Relaxed crystal structures

CaCuO2 (Cmmm), relaxed in HSE06:
{"group": "Cmmm", "cell": {"a": 5.428, "b": 11.06, "c": 3.154}, "sites": [["Ca", "4i", 0, 0.1354, 0], ["Cu", "4j", 0, 0.3776, 0.5], ["O", "4f", 0.25, 0.25, 0.5], ["O", "4h", 0.2483, 0, 0.5]]}

KFeO2 (I-42d), relaxed in HSE06:
{"group": "I-42d", "cell": {"a": 5.623, "c": 8.058}, "sites": [["Fe", "4a", 0, 0, 0], ["K", "4b", 0, 0, 0.5], ["O", "8d", 0.1236, 0.25, 0.125]]}

KCoO2 (I-42d), relaxed in HSE06:
{"group": "I-42d", "cell": {"a": 5.751, "c": 7.277}, "sites": [["Co", "4a", 0, 0, 0], ["K", "4b", 0, 0, 0.5], ["O", "8d", 0.1239, 0.25, 0.125]]}

CsNiO2 (I-42d), relaxed in HSE06:
{"group": "I-42d", "cell": {"a": 5.893, "c": 8.128}, "sites": [["Ni", "4a", 0, 0, 0], ["Cs", "4b", 0, 0, 0.5], ["O", "8d", 0.0688, 0.25, 0.125]]}

RuO2F (C2/c), relaxed in HSE06:
{"group": "C2/c", "cell": {"a": 9.384, "b": 4.949, "c": 5.135, "beta": 126.23}, "sites": [["Ru", "4d", 0.25, 0.25, 0.5], ["F", "4e", 0, 0.3703, 0.25], ["O", "8f", 0.2048, 0.0583, 0.1489]]}

CsRuO2 (I-42d), relaxed in HSE06:
{"group": "I-42d", "cell": {"a": 6.585, "c": 6.829}, "sites": [["Ru", "4a", 0, 0, 0], ["Cs", "4b", 0, 0, 0.5], ["O", "8d", 0.1001, 0.25, 0.125]]}

BaAgO2 (P4/mmm), relaxed in HSE06:
{"group": "P4/mmm", "cell": {"a": 4.268, "c": 3.67}, "sites": [["Ag", "1a", 0, 0, 0], ["Ba", "1d", 0.5, 0.5, 0.5], ["O", "2f", 0, 0.5, 0]]}

CsFeO2 (P213), relaxed in HSE06:
{"group": "P2_13", "cell": {"a": 8.46}, "sites": [["Cs", "4a", 0.5275, 0.5275, 0.5275], ["Cs", "4a", 0.7809, 0.7809, 0.7809], ["Fe", "4a", 0.2668, 0.2668, 0.2668], ["Fe", "4a", 1.0135, 1.0135, 1.0135], ["O", "4a", 0.1399, 0.1399, 0.1399], ["O", "12b", 0.6355, 0.6455, 0.078]]}

CsCoO2 (P212121), relaxed in HSE06:
{"group": "P2_12_12_1", "cell": {"a": 5.853, "b": 5.924, "c": 8.347}, "sites": [["Cs", "4a", 0.9972, 0.8006, 0.1243], ["Co", "4a", 0.5061, 0.23, 0.1247], ["O", "4a", 0.5554, 0.0088, 0.2653], ["O", "4a", 0.2953, 0.1983, 0.9712]]}

CsCoO2 (I-42d), relaxed in HSE06:
{"group": "I-42d", "cell": {"a": 6.054, "c": 7.791}, "sites": [["Co", "4a", 0, 0, 0], ["Cs", "4b", 0, 0, 0.5], ["O", "8d", 0.0686, 0.25, 0.125]]}

CsFeO2 (Pbca), relaxed in HSE06:
{"group": "Pbca", "cell": {"a": 5.93, "b": 11.915, "c": 16.794}, "sites": [["Cs", "8c", 0.7493, 0.0045, 0.0635], ["Cs", "8c", 0.8048, 0.2553, 0.1874], ["Fe", "8c", 0.2495, 0.0041, 0.1874], ["Fe", "8c", 0.2851, 0.2568, 0.062], ["O", "8c", 0.5723, 0.2698, 0.0177], ["O", "8c", 0.2091, 0.3919, 0.1115], ["O", "8c", 0.4634, 0.9896, 0.2679], ["O", "8c", 0.2807, 0.1433, 0.1382]]}

CsFeO2 (Cmce), relaxed in HSE06:
{"group": "Cmce", "cell": {"a": 6.085, "b": 12.681, "c": 8.339}, "sites": [["Cs", "8f", 0, 0.1639, 0.0658], ["Fe", "8f", 0, 0.0452, 0.6404], ["O", "8e", 0.25, 0.4158, 0.25], ["O", "8f", 0, 0.0981, 0.4275]]}
